Relaxed structures: Pm-3m CsBr(110) on P-6c2 BaTiSi3O9(0001)

6 cells of CsBr(110) on 4 of BaTiSi3O9(0001), with [1-10] along [1-100]; the film is strained by +3.5% and −4.9% in the plane and +1.2% along its normal. The learned potential PET-MAD placed the film on the substrate, for up to three pairs of terminations. DFT then relaxed up to 6 Å on each side of the interface, with the rest of the substrate held and the rest of the film rigid, and the same atoms of each slab alone.

The interface (16 Ba, 36 Br, 36 Cs, 144 O, 48 Si and 16 Ti atoms), relaxed in r2SCAN+rVV10:
296
Lattice="0 11.4841 0 -13.2607 0 0 0 0 50.4" pbc="T T F"
O -12.447 4.383 6.828
O -5.817 4.383 6.828
O -9.707 8.343 6.761
O -3.076 8.343 6.761
O -11.216 10.373 6.796
O -4.586 10.373 6.796
O -13.211 8.93 7.016
O -6.58 8.93 7.016
O -9.226 0.844 7.182
O -2.596 0.844 7.182
O -7.792 6.7 7.167
O -1.161 6.7 7.167
O -11.7 1.617 7.252
O -5.07 1.617 7.252
O -9.829 3.437 7.299
O -3.199 3.437 7.299
Si -11.417 8.667 7.292
Si -4.787 8.667 7.292
O -11.759 6.851 7.417
O -5.128 6.851 7.417
Si -8.131 8.36 7.351
Si -1.5 8.36 7.351
Si -13.044 5.853 7.545
Si -6.414 5.853 7.545
Si -10.77 0.216 7.561
Si -4.14 0.216 7.561
Si -11.518 3.242 7.573
Si -4.888 3.242 7.573
Si -8.818 2.274 7.751
Si -2.188 2.274 7.751
O -7.61 2.464 8.692
O -0.98 2.464 8.692
O -8.428 9.119 8.824
O -1.798 9.119 8.824
O -11.148 8.742 8.912
O -4.517 8.742 8.912
O -6.996 5.265 8.954
O -0.365 5.265 8.954
O -11.548 3.599 9.127
O -4.918 3.599 9.127
O -10.693 11.393 9.133
O -4.063 11.393 9.133
Ba -9.806 5.965 9.562
Ba -3.176 5.965 9.562
Ba -13.255 11.218 9.948
Ba -6.625 11.218 9.948
Ti -9.939 9.61 10.014
Ti -3.308 9.61 10.014
Ti -13.192 3.872 10.164
Ti -6.561 3.872 10.164
O -8.236 3.901 11.1
O -1.606 3.901 11.1
O -9.241 8.14 11.135
O -2.611 8.14 11.135
O -9.024 10.914 11.141
O -2.394 10.914 11.141
O -12.586 2.356 11.167
O -5.956 2.356 11.167
O -12.324 5.13 11.196
O -5.694 5.13 11.196
O -11.502 9.71 11.213
O -4.872 9.71 11.213
Si -9.447 0.252 12.473
Si -2.817 0.252 12.473
O -10.993 0.796 12.473
O -4.362 0.796 12.473
O -8.454 1.566 12.473
O -1.823 1.566 12.473
Si -11.634 2.313 12.473
Si -5.003 2.313 12.473
Si -8.755 3.176 12.473
Si -2.125 3.176 12.473
O -10.39 3.38 12.473
O -3.76 3.38 12.473
Si -12.763 5.994 12.473
Si -6.132 5.994 12.473
O -7.678 6.538 12.473
O -1.047 6.538 12.473
O -11.769 7.308 12.473
O -5.139 7.308 12.473
Si -8.319 8.056 12.473
Si -1.688 8.056 12.473
Si -12.071 8.918 12.473
Si -5.44 8.918 12.473
O -7.075 9.122 12.473
O -0.445 9.122 12.473
O -12.514 2.409 13.815
O -5.883 2.409 13.815
O -8.233 3.89 13.815
O -1.603 3.89 13.815
O -12.405 5.185 13.815
O -5.775 5.185 13.815
O -9.198 8.151 13.815
O -2.568 8.151 13.815
O -11.548 9.633 13.815
O -4.918 9.633 13.815
O -9.09 10.927 13.815
O -2.46 10.927 13.815
Ba -6.63 0 14.919
Ba 0 0 14.919
Ti -6.63 3.828 14.919
Ti 0 3.828 14.919
Ba -9.945 5.742 14.919
Ba -3.315 5.742 14.919
Ti -9.945 9.57 14.919
Ti -3.315 9.57 14.919
O -7.377 2.409 16.023
O -0.747 2.409 16.023
O -11.658 3.89 16.023
O -5.028 3.89 16.023
O -7.486 5.185 16.023
O -0.855 5.185 16.023
O -10.693 8.151 16.023
O -4.062 8.151 16.023
O -8.343 9.633 16.023
O -1.713 9.633 16.023
O -10.801 10.927 16.023
O -4.171 10.927 16.023
Si -10.444 0.252 17.365
Si -3.813 0.252 17.365
O -8.898 0.796 17.365
O -2.268 0.796 17.365
O -11.437 1.566 17.365
O -4.807 1.566 17.365
Si -8.257 2.313 17.365
Si -1.627 2.313 17.365
Si -11.136 3.176 17.365
Si -4.505 3.176 17.365
O -9.501 3.38 17.365
O -2.87 3.38 17.365
Si -7.128 5.994 17.365
Si -0.498 5.994 17.365
O -12.214 6.538 17.365
O -5.583 6.538 17.365
O -8.122 7.308 17.365
O -1.492 7.308 17.365
Si -11.572 8.056 17.365
Si -4.942 8.056 17.365
Si -7.82 8.918 17.365
Si -1.19 8.918 17.365
O -12.816 9.122 17.365
O -6.186 9.122 17.365
O -7.377 2.409 18.707
O -0.747 2.409 18.707
O -11.658 3.89 18.707
O -5.028 3.89 18.707
O -7.486 5.185 18.707
O -0.855 5.185 18.707
O -10.693 8.151 18.707
O -4.062 8.151 18.707
O -8.343 9.633 18.707
O -1.713 9.633 18.707
O -10.801 10.927 18.707
O -4.171 10.927 18.707
Ba -6.63 0 19.811
Ba 0 0 19.811
Ti -6.63 3.828 19.811
Ti 0 3.828 19.811
Ba -9.945 5.742 19.811
Ba -3.315 5.742 19.811
Ti -9.945 9.57 19.811
Ti -3.315 9.57 19.811
O -5.874 2.305 20.748
O -12.481 2.329 20.807
O -9.172 8.085 20.828
O -2.54 8.088 20.821
O -12.321 5.139 20.923
O -8.153 3.908 20.979
O -1.489 3.925 20.994
O -5.762 5.124 21.005
O -11.492 9.683 21.002
O -4.864 9.686 20.955
O -9.119 10.907 20.957
O -2.465 10.881 21.036
O -3.777 3.356 21.903
Si -5.041 2.355 22.12
O -10.382 3.359 22.068
Si -1.622 7.953 22.119
O -7.097 9.139 22.102
Si -11.657 2.349 22.195
Si -2.197 3.207 22.24
O -0.944 6.484 22.175
O -11.713 7.33 22.203
O -5.124 7.344 22.157
Si -8.294 8.037 22.163
Si -5.491 8.924 22.212
O -0.457 9.087 22.16
Si -9.447 0.259 22.299
Si -2.837 0.3 22.317
O -4.385 0.826 22.322
O -8.436 1.555 22.255
O -1.838 1.597 22.3
Si -8.773 3.165 22.261
Si -12.644 5.965 22.266
Si -6.058 5.994 22.33
O -7.623 6.547 22.326
Si -12.095 8.911 22.266
O -10.992 0.821 22.37
O -12.594 2.618 23.449
O -5.941 2.636 23.379
O -2.53 8.06 23.461
O -9.203 8.241 23.476
O -12.262 5.247 23.638
O -8.427 3.807 23.692
O -1.975 3.91 23.666
O -5.645 5.346 23.743
O -11.724 9.535 23.732
O -5.064 9.555 23.656
O -9.024 10.956 23.651
O -2.509 11.059 23.764
Ti -3.337 9.452 24.344
Ti -10.049 9.54 24.558
Ba -6.731 0.611 24.693
Ti -0.356 4.122 24.665
Ba -0.033 0.611 24.802
Ti -6.842 4.107 24.764
Ba -9.843 5.918 24.776
Ba -3.29 6.003 25.184
O -0.912 5.569 25.481
O -7.674 5.288 25.753
O -6.466 2.796 25.898
O -0.397 2.832 25.882
O -10.053 8.507 25.911
O -3.298 8.824 25.907
Br -10.388 0.171 26.373
Cs -12.953 7.936 26.838
Cs -3.441 2.569 27.721
Br -6.006 11.237 27.84
Cs -7.885 8.032 27.899
Br -1.116 11.214 27.879
Br -5.226 5.661 27.988
Br -10.503 5.609 28.056
Cs -7.904 3.183 28.211
Cs -12.544 2.812 28.453
Br -1.55 5.598 28.623
Cs -3.522 8.656 28.701
Br -10.218 2.683 31.245
Br -5.84 2.741 31.218
Br -10.156 8.527 31.157
Cs -12.48 11.252 31.224
Cs -7.981 11.348 31.198
Br -1.432 2.646 31.332
Cs -12.472 5.726 31.255
Br -5.899 8.47 31.32
Cs -8.089 5.623 31.368
Cs -3.641 5.554 31.359
Cs -3.658 11.415 31.39
Br -1.432 8.548 31.492
Cs -12.478 2.74 34.337
Cs -8.058 2.74 34.337
Cs -3.637 2.74 34.337
Br -10.268 5.611 34.337
Br -5.847 5.611 34.337
Br -1.427 5.611 34.337
Cs -12.478 8.482 34.337
Cs -8.058 8.482 34.337
Cs -3.637 8.482 34.337
Br -10.268 11.353 34.337
Br -5.847 11.353 34.337
Br -1.427 11.353 34.337
Br -10.268 2.74 37.392
Br -5.847 2.74 37.392
Br -1.427 2.74 37.392
Cs -12.478 5.611 37.392
Cs -8.058 5.611 37.392
Cs -3.637 5.611 37.392
Br -10.268 8.482 37.392
Br -5.847 8.482 37.392
Br -1.427 8.482 37.392
Cs -12.478 11.353 37.392
Cs -8.058 11.353 37.392
Cs -3.637 11.353 37.392
Cs -12.471 2.747 40.458
Cs -8.05 2.747 40.458
Cs -3.63 2.747 40.458
Br -10.27 5.616 40.476
Br -5.85 5.616 40.476
Br -1.43 5.616 40.476
Cs -12.471 8.489 40.458
Cs -8.05 8.489 40.458
Cs -3.63 8.489 40.458
Br -10.27 11.358 40.476
Br -5.85 11.358 40.476
Br -1.43 11.358 40.476
Br -10.271 2.74 43.541
Br -5.85 2.74 43.541
Br -1.43 2.74 43.541
Cs -12.479 5.612 43.509
Cs -8.059 5.612 43.509
Cs -3.639 5.612 43.509
Br -10.271 8.482 43.541
Br -5.85 8.482 43.541
Br -1.43 8.482 43.541
Cs -12.479 11.354 43.509
Cs -8.059 11.354 43.509
Cs -3.639 11.354 43.509

The strained slab of Pm-3m CsBr(110) alone (36 Br and 36 Cs atoms), relaxed in r2SCAN+rVV10:
72
Lattice="0 11.4841 0 -13.2607 0 0 0 0 28.8" pbc="T T F"
Br -9.573 2.276 6.721
Br -5.15 2.269 6.723
Br -0.731 2.267 6.727
Cs -11.775 5.143 6.743
Cs -2.93 5.139 6.741
Br -9.575 8.015 6.726
Br -5.151 8.01 6.719
Br -0.729 8.014 6.718
Cs -7.352 10.878 6.743
Cs -7.346 5.141 6.762
Cs -11.771 10.89 6.751
Cs -2.933 10.889 6.75
Cs -11.79 2.264 9.809
Cs -7.376 2.267 9.803
Cs -2.956 2.264 9.816
Br -9.58 5.14 9.794
Br -5.165 5.139 9.793
Br -0.754 5.135 9.783
Cs -11.799 8.003 9.803
Cs -7.37 8.013 9.822
Cs -2.955 8.008 9.791
Br -9.584 10.881 9.794
Br -5.165 10.88 9.794
Br -0.745 10.878 9.793
Br -9.58 2.266 12.878
Br -5.16 2.266 12.878
Br -0.74 2.266 12.878
Cs -11.79 5.137 12.878
Cs -7.37 5.137 12.878
Cs -2.95 5.137 12.878
Br -9.58 8.008 12.878
Br -5.16 8.008 12.878
Br -0.74 8.008 12.878
Cs -11.79 10.879 12.878
Cs -7.37 10.879 12.878
Cs -2.95 10.879 12.878
Cs -11.79 2.266 15.933
Cs -7.37 2.266 15.933
Cs -2.95 2.266 15.933
Br -9.58 5.137 15.933
Br -5.16 5.137 15.933
Br -0.74 5.137 15.933
Cs -11.79 8.008 15.933
Cs -7.37 8.008 15.933
Cs -2.95 8.008 15.933
Br -9.58 10.879 15.933
Br -5.16 10.879 15.933
Br -0.74 10.879 15.933
Br -9.583 2.27 19.017
Br -5.163 2.27 19.017
Br -0.742 2.27 19.017
Cs -11.783 5.144 18.999
Cs -7.363 5.144 18.999
Cs -2.943 5.144 18.999
Br -9.583 8.012 19.017
Br -5.163 8.012 19.017
Br -0.742 8.012 19.017
Cs -11.783 10.886 18.999
Cs -7.363 10.886 18.999
Cs -2.943 10.886 18.999
Cs -11.792 2.267 22.05
Cs -7.372 2.267 22.05
Cs -2.951 2.267 22.05
Cs -11.792 8.009 22.05
Cs -7.372 8.009 22.05
Cs -2.951 8.009 22.05
Br -9.583 5.137 22.082
Br -5.163 5.137 22.082
Br -0.743 5.137 22.082
Br -9.583 10.879 22.082
Br -5.163 10.879 22.082
Br -0.743 10.879 22.082

The interface (16 Ba, 36 Br, 36 Cs, 144 O, 48 Si and 16 Ti atoms), relaxed in r2SCAN+rVV10:
296
Lattice="0 11.4841 0 -13.2607 0 0 0 0 51.2" pbc="T T F"
O -9.974 9.592 6.78
O -3.343 9.592 6.78
O -6.75 2.586 6.877
O -0.12 2.586 6.877
O -7.695 5.208 7.063
O -1.064 5.208 7.063
Ba -13.243 0.508 8.043
Ba -6.612 0.508 8.043
Ti -6.911 3.944 7.983
Ti -0.28 3.944 7.983
Ba -9.762 5.801 8.068
Ba -3.132 5.801 8.068
Ti -9.957 9.646 8.422
Ti -3.327 9.646 8.422
O -12.308 5.213 9.035
O -5.678 5.213 9.035
O -8.46 3.751 9.133
O -1.83 3.751 9.133
O -11.698 9.628 9.129
O -5.068 9.628 9.129
O -9.087 11.181 9.095
O -2.456 11.181 9.095
O -9.099 8.155 9.175
O -2.468 8.155 9.175
O -12.532 2.524 9.337
O -5.901 2.524 9.337
Si -12.694 5.941 10.411
Si -6.063 5.941 10.411
O -7.631 6.492 10.444
O -1.001 6.492 10.444
O -11.758 7.313 10.487
O -5.128 7.313 10.487
Si -12.108 8.904 10.529
Si -5.478 8.904 10.529
Si -9.441 0.321 10.564
Si -2.811 0.321 10.564
O -10.989 0.823 10.569
O -4.359 0.823 10.569
Si -11.654 2.352 10.637
Si -5.024 2.352 10.637
Si -8.785 3.18 10.593
Si -2.155 3.18 10.593
Si -8.279 7.986 10.572
Si -1.649 7.986 10.572
O -7.093 9.096 10.642
O -0.463 9.096 10.642
O -8.426 1.585 10.709
O -1.796 1.585 10.709
O -10.394 3.378 10.779
O -3.764 3.378 10.779
O -8.162 3.976 11.83
O -1.532 3.976 11.83
O -12.377 5.139 11.778
O -5.747 5.139 11.778
O -11.507 9.635 11.823
O -4.876 9.635 11.823
O -9.086 10.841 11.793
O -2.455 10.841 11.793
O -9.207 8.08 11.871
O -2.576 8.08 11.871
O -12.517 2.346 11.993
O -5.886 2.346 11.993
Ba -6.63 0 12.97
Ba 0 0 12.97
Ti -6.63 3.828 12.97
Ti 0 3.828 12.97
Ba -9.945 5.742 12.97
Ba -3.315 5.742 12.97
Ti -9.945 9.57 12.97
Ti -3.315 9.57 12.97
O -7.377 2.409 14.074
O -0.747 2.409 14.074
O -11.658 3.89 14.074
O -5.028 3.89 14.074
O -7.486 5.185 14.074
O -0.855 5.185 14.074
O -10.693 8.151 14.074
O -4.062 8.151 14.074
O -8.343 9.633 14.074
O -1.713 9.633 14.074
O -10.801 10.927 14.074
O -4.171 10.927 14.074
Si -10.444 0.252 15.416
Si -3.813 0.252 15.416
O -8.898 0.796 15.416
O -2.268 0.796 15.416
O -11.437 1.566 15.416
O -4.807 1.566 15.416
Si -8.257 2.313 15.416
Si -1.627 2.313 15.416
Si -11.136 3.176 15.416
Si -4.505 3.176 15.416
O -9.501 3.38 15.416
O -2.87 3.38 15.416
Si -7.128 5.994 15.416
Si -0.498 5.994 15.416
O -12.214 6.538 15.416
O -5.583 6.538 15.416
O -8.122 7.308 15.416
O -1.492 7.308 15.416
Si -11.572 8.056 15.416
Si -4.942 8.056 15.416
Si -7.82 8.918 15.416
Si -1.19 8.918 15.416
O -12.816 9.122 15.416
O -6.186 9.122 15.416
O -7.377 2.409 16.759
O -0.747 2.409 16.759
O -11.658 3.89 16.759
O -5.028 3.89 16.759
O -7.486 5.185 16.759
O -0.855 5.185 16.759
O -10.693 8.151 16.759
O -4.062 8.151 16.759
O -8.343 9.633 16.759
O -1.713 9.633 16.759
O -10.801 10.927 16.759
O -4.171 10.927 16.759
Ba -6.63 0 17.863
Ba 0 0 17.863
Ti -6.63 3.828 17.863
Ti 0 3.828 17.863
Ba -9.945 5.742 17.863
Ba -3.315 5.742 17.863
Ti -9.945 9.57 17.863
Ti -3.315 9.57 17.863
O -12.514 2.409 18.966
O -5.883 2.409 18.966
O -8.233 3.89 18.966
O -1.603 3.89 18.966
O -12.405 5.185 18.966
O -5.775 5.185 18.966
O -9.198 8.151 18.966
O -2.568 8.151 18.966
O -11.548 9.633 18.966
O -4.918 9.633 18.966
O -9.09 10.927 18.966
O -2.46 10.927 18.966
Si -9.447 0.252 20.309
Si -2.817 0.252 20.309
O -10.993 0.796 20.309
O -4.362 0.796 20.309
O -8.454 1.566 20.309
O -1.823 1.566 20.309
Si -11.634 2.313 20.309
Si -5.003 2.313 20.309
Si -8.755 3.176 20.309
Si -2.125 3.176 20.309
O -10.39 3.38 20.309
O -3.76 3.38 20.309
Si -12.763 5.994 20.309
Si -6.132 5.994 20.309
O -7.678 6.538 20.309
O -1.047 6.538 20.309
O -11.769 7.308 20.309
O -5.139 7.308 20.309
Si -8.319 8.056 20.309
Si -1.688 8.056 20.309
Si -12.071 8.918 20.309
Si -5.44 8.918 20.309
O -7.075 9.122 20.309
O -0.445 9.122 20.309
O -11.51 9.747 21.54
O -12.622 2.342 21.591
O -5.937 2.39 21.632
O -12.378 5.116 21.593
O -5.679 5.116 21.567
O -9.28 8.141 21.6
O -4.882 9.654 21.62
O -8.966 10.907 21.606
O -8.216 3.904 21.674
O -1.642 3.9 21.677
O -2.593 8.146 21.662
O -2.431 10.901 21.651
Ti 0.001 3.798 22.667
Ti -6.561 3.907 22.713
Ti -9.958 9.636 22.688
Ba -6.588 11.468 22.668
Ti -3.296 9.602 22.835
Ba -3.176 5.764 22.897
Ba -0.027 11.318 22.865
Ba -9.943 5.869 22.963
O -10.705 11.428 23.46
O -11.567 3.638 23.553
O -4.096 11.327 23.649
O -4.869 3.655 23.652
O -0.441 5.27 23.779
O -6.77 5.532 23.774
O -11.18 8.8 23.771
O -8.538 9.013 23.905
O -4.566 8.77 24.004
O -1.759 9.165 24.022
O -1.014 2.486 24.186
O -7.511 2.839 24.195
Si -10.619 0.346 25.007
Si -11.444 3.299 25.107
Si -12.986 5.892 25.107
Si -4.165 0.271 25.191
Si -4.812 3.286 25.214
O -11.678 6.845 25.16
O -9.102 0.975 25.263
Si -8.598 2.524 25.313
Si -6.368 5.988 25.267
O -5.121 1.647 25.416
O -11.599 1.674 25.398
Si -1.987 2.308 25.441
O -9.837 3.598 25.384
Si -8.311 8.322 25.371
Si -11.344 8.728 25.379
Si -1.258 8.506 25.521
Si -5.279 8.867 25.454
O -2.664 0.814 25.62
O -3.194 3.433 25.58
O -1.005 6.808 25.591
O -7.819 6.732 25.657
O -5.262 7.154 25.696
O -12.945 9.026 25.781
O -6.9 9.133 25.792
O -12.376 4.458 25.86
O -5.67 4.571 25.939
O -10.986 10.511 25.855
O -9.81 8.333 26.038
O -4.764 10.425 26.008
O -2.396 8.801 26.553
Br -0.932 2.465 27.464
Br -7.95 2.66 27.469
Cs -2.883 5.917 27.781
Cs -6.998 10.927 28.5
Cs -11.274 5.48 28.587
Cs -2.639 10.741 28.581
Cs -11.663 10.735 28.727
Br -4.709 2.447 28.926
Cs -6.868 5.489 29.064
Br -5.007 8.271 29.063
Br -0.323 7.937 29.186
Br -9.216 8.193 29.227
Br -9.369 11.171 31.742
Br -9.332 5.073 31.767
Br -0.513 11.084 31.786
Cs -6.974 2.336 31.922
Cs -2.805 2.425 31.857
Br -0.448 5.119 31.863
Cs -2.694 8.06 31.876
Cs -11.531 8.091 32.008
Cs -7.145 8.211 32.035
Br -4.911 10.979 31.966
Cs -11.598 2.369 32.131
Br -4.976 5.293 32.051
Br -9.352 2.376 34.976
Br -4.932 2.376 34.976
Br -0.512 2.376 34.976
Cs -11.562 5.247 34.976
Cs -7.142 5.247 34.976
Cs -2.722 5.247 34.976
Br -9.352 8.118 34.976
Br -4.932 8.118 34.976
Br -0.512 8.118 34.976
Cs -11.562 10.989 34.976
Cs -7.142 10.989 34.976
Cs -2.722 10.989 34.976
Cs -11.562 2.376 38.031
Cs -7.142 2.376 38.031
Cs -2.722 2.376 38.031
Br -9.352 5.247 38.031
Br -4.932 5.247 38.031
Br -0.512 5.247 38.031
Cs -11.562 8.118 38.031
Cs -7.142 8.118 38.031
Cs -2.722 8.118 38.031
Br -9.352 10.989 38.031
Br -4.932 10.989 38.031
Br -0.512 10.989 38.031
Br -9.354 2.381 41.115
Br -4.934 2.381 41.115
Br -0.514 2.381 41.115
Cs -11.555 5.254 41.097
Cs -7.135 5.254 41.097
Cs -2.714 5.254 41.097
Br -9.354 8.123 41.115
Br -4.934 8.123 41.115
Br -0.514 8.123 41.115
Cs -11.555 10.996 41.097
Cs -7.135 10.996 41.097
Cs -2.714 10.996 41.097
Cs -11.563 2.377 44.148
Cs -7.143 2.377 44.148
Cs -2.723 2.377 44.148
Cs -11.563 8.119 44.148
Cs -7.143 8.119 44.148
Cs -2.723 8.119 44.148
Br -9.355 5.247 44.18
Br -4.935 5.247 44.18
Br -0.514 5.247 44.18
Br -9.355 10.989 44.18
Br -4.935 10.989 44.18
Br -0.514 10.989 44.18
